Relaxed structures: P21/m TiS3(001) on F-43m TiCoSb(110)

3 cells of TiS3(001) on 2 of TiCoSb(110), with [1-10] along [001]; the film is strained by −0.9% and −4.4% in the plane and +1.4% along its normal. The learned potential PET-MAD placed the film on the substrate, for up to three pairs of terminations. DFT then relaxed up to 6 Å on each side of the interface, with the rest of the substrate held and the rest of the film rigid, and the same atoms of each slab alone.

The interface (22 Co, 54 S, 22 Sb and 40 Ti atoms), relaxed in r2SCAN+rVV10:
138
Lattice="0 5.8395 0 -8.2583 0 0 0 0 60.48" pbc="T T F"
Sb -4.133 2.806 6.926
Sb -0.004 2.806 6.926
Ti -4.13 5.751 7.239
Ti -0.001 5.751 7.239
Co -6.198 4.296 7.272
Co -2.069 4.296 7.272
Ti -6.192 2.919 9.084
Ti -2.063 2.919 9.084
Co -4.132 1.406 9.153
Co -0.003 1.406 9.153
Sb -6.196 5.836 9.2
Sb -2.067 5.836 9.2
Sb -4.131 2.91 11.191
Sb -0.002 2.91 11.191
Co -6.195 4.369 11.242
Co -2.066 4.369 11.242
Ti -8.257 5.83 11.23
Ti -4.128 5.83 11.23
Sb -6.194 0 13.267
Sb -2.065 0 13.267
Co -4.129 1.46 13.267
Co 0 1.46 13.267
Ti -6.194 2.92 13.267
Ti -2.065 2.92 13.267
Ti -4.129 0 15.331
Ti 0 0 15.331
Sb -4.129 2.92 15.331
Sb 0 2.92 15.331
Co -6.194 4.38 15.331
Co -2.065 4.38 15.331
Sb -6.194 0 17.396
Sb -2.065 0 17.396
Co -4.129 1.46 17.396
Co 0 1.46 17.396
Ti -6.194 2.92 17.396
Ti -2.065 2.92 17.396
Ti -4.129 0 19.46
Ti 0 0 19.46
Sb -4.129 2.92 19.46
Sb 0 2.92 19.46
Co -6.194 4.38 19.46
Co -2.065 4.38 19.46
Sb -6.194 0 21.525
Sb -2.065 0 21.525
Co -4.129 1.46 21.525
Co 0 1.46 21.525
Ti -6.194 2.92 21.525
Ti -2.065 2.92 21.525
Ti -8.256 0.005 23.592
Sb -8.255 2.923 23.576
Sb -4.127 2.915 23.582
Co -6.192 4.384 23.594
Co -2.063 4.383 23.585
Ti -4.135 5.836 23.6
Ti -6.187 2.936 25.62
Ti -2.05 2.927 25.617
Sb -6.222 0.029 25.678
Sb -2.05 0.027 25.656
Co -4.132 1.441 25.668
Co -0.003 1.472 25.654
Sb -8.215 2.985 27.587
Sb -4.111 3.03 27.558
Co -2.013 4.41 27.608
Co -6.143 4.456 27.661
Ti -4.141 0.012 27.852
Ti -0.078 5.789 28.056
S -2.216 4.955 29.699
S -6.493 4.939 29.763
S -5.08 1.019 30.013
S -0.932 1.083 30.112
S -7.902 2.847 30.31
S -3.794 2.829 30.254
Ti -3.057 0.947 31.517
Ti -0.285 4.875 31.472
Ti -5.82 2.871 31.563
S -7.157 0.923 32.494
S -1.686 2.911 32.492
S -4.422 4.836 32.462
S -4.432 1.899 33.335
S -7.189 3.895 33.312
S -1.672 5.811 33.293
Ti -0.296 1.917 34.277
Ti -3.049 3.863 34.277
Ti -5.802 5.81 34.277
S -7.768 0.136 35.802
S -6.578 1.774 35.774
S -2.262 2.082 35.802
S -1.073 3.721 35.774
S -5.015 4.029 35.802
S -3.825 5.668 35.774
S -5.648 0.2 38.894
S -4.466 1.842 38.865
S -0.143 2.146 38.894
S -7.219 3.788 38.865
S -2.896 4.093 38.894
S -1.713 5.735 38.865
Ti -3.673 0.058 40.389
Ti -6.426 2.004 40.389
Ti -0.92 3.951 40.389
S -7.805 0.056 41.341
S -2.3 2.003 41.341
S -5.052 3.949 41.341
S -5.05 1.029 42.184
S -7.803 2.976 42.184
S -2.297 4.922 42.184
Ti -0.923 1.03 43.137
Ti -3.676 2.976 43.137
Ti -6.429 4.923 43.137
S -7.206 0.887 44.635
S -1.7 2.834 44.635
S -4.453 4.78 44.635
S -2.889 1.195 44.662
S -5.642 3.141 44.662
S -0.137 5.088 44.662
S -5.094 0.955 47.725
S -7.846 2.901 47.725
S -2.341 4.848 47.725
S -0.77 1.259 47.754
S -3.523 3.205 47.754
S -6.276 5.152 47.754
Ti -7.053 1.117 49.249
Ti -1.548 3.063 49.249
Ti -4.3 5.01 49.249
S -2.924 1.114 50.193
S -5.677 3.06 50.193
S -0.171 5.007 50.193
S -5.676 0.143 51.028
S -0.171 2.089 51.028
S -2.923 4.036 51.028
Ti -1.549 0.142 51.979
Ti -4.302 2.089 51.979
Ti -7.055 4.035 51.979
S -7.84 0 53.471
S -3.508 0.297 53.496
S -2.334 1.946 53.471
S -6.261 2.244 53.496
S -5.087 3.893 53.471
S -0.755 4.19 53.496

The strained slab of P21/m TiS3(001) alone (54 S and 18 Ti atoms), relaxed in r2SCAN+rVV10:
72
Lattice="0 5.8395 0 -8.2583 0 0 0 0 38.4" pbc="T T F"
S -0.623 0.398 7.479
S -4.534 0.678 7.465
S -3.375 2.345 7.479
S -7.287 2.624 7.465
S -6.128 4.291 7.479
S -1.781 4.571 7.465
Ti -2.581 0.534 8.979
Ti -5.334 2.481 8.979
Ti -8.087 4.427 8.979
S -6.71 0.534 9.924
S -1.205 2.48 9.924
S -3.958 4.427 9.924
S -3.957 1.507 10.77
S -6.709 3.454 10.77
S -1.204 5.4 10.769
Ti -8.086 1.507 11.713
Ti -2.581 3.454 11.713
Ti -5.333 5.4 11.713
S -6.11 1.365 13.21
S -1.794 1.672 13.238
S -0.605 3.311 13.21
S -4.547 3.619 13.238
S -3.357 5.258 13.21
S -7.299 5.565 13.238
S -3.998 1.432 16.3
S -7.933 1.736 16.329
S -6.751 3.379 16.3
S -2.427 3.683 16.329
S -1.245 5.325 16.3
S -5.18 5.629 16.329
Ti -5.958 1.594 17.825
Ti -0.452 3.541 17.825
Ti -3.205 5.487 17.825
S -1.831 1.593 18.777
S -4.584 3.539 18.777
S -7.337 5.486 18.777
S -4.582 0.619 19.619
S -7.335 2.566 19.619
S -1.829 4.512 19.619
Ti -0.455 0.62 20.573
Ti -3.208 2.566 20.573
Ti -5.961 4.513 20.573
S -6.737 0.477 22.07
S -2.421 0.785 22.098
S -1.232 2.424 22.07
S -5.174 2.731 22.098
S -3.985 4.37 22.07
S -7.927 4.678 22.098
S -4.625 0.545 25.16
S -0.302 0.849 25.189
S -7.378 2.491 25.16
S -3.055 2.795 25.189
S -1.873 4.438 25.16
S -5.808 4.742 25.189
Ti -6.585 0.707 26.685
Ti -1.079 2.654 26.685
Ti -3.832 4.6 26.685
S -2.456 0.704 27.629
S -5.209 2.651 27.629
S -7.962 4.597 27.629
S -7.961 1.679 28.464
S -2.455 3.626 28.464
S -5.208 5.572 28.464
Ti -3.834 1.679 29.414
Ti -6.586 3.625 29.414
Ti -1.081 5.572 29.414
S -1.866 1.536 30.907
S -5.793 1.834 30.932
S -4.619 3.483 30.907
S -0.287 3.78 30.932
S -7.372 5.429 30.907
S -3.04 5.727 30.932
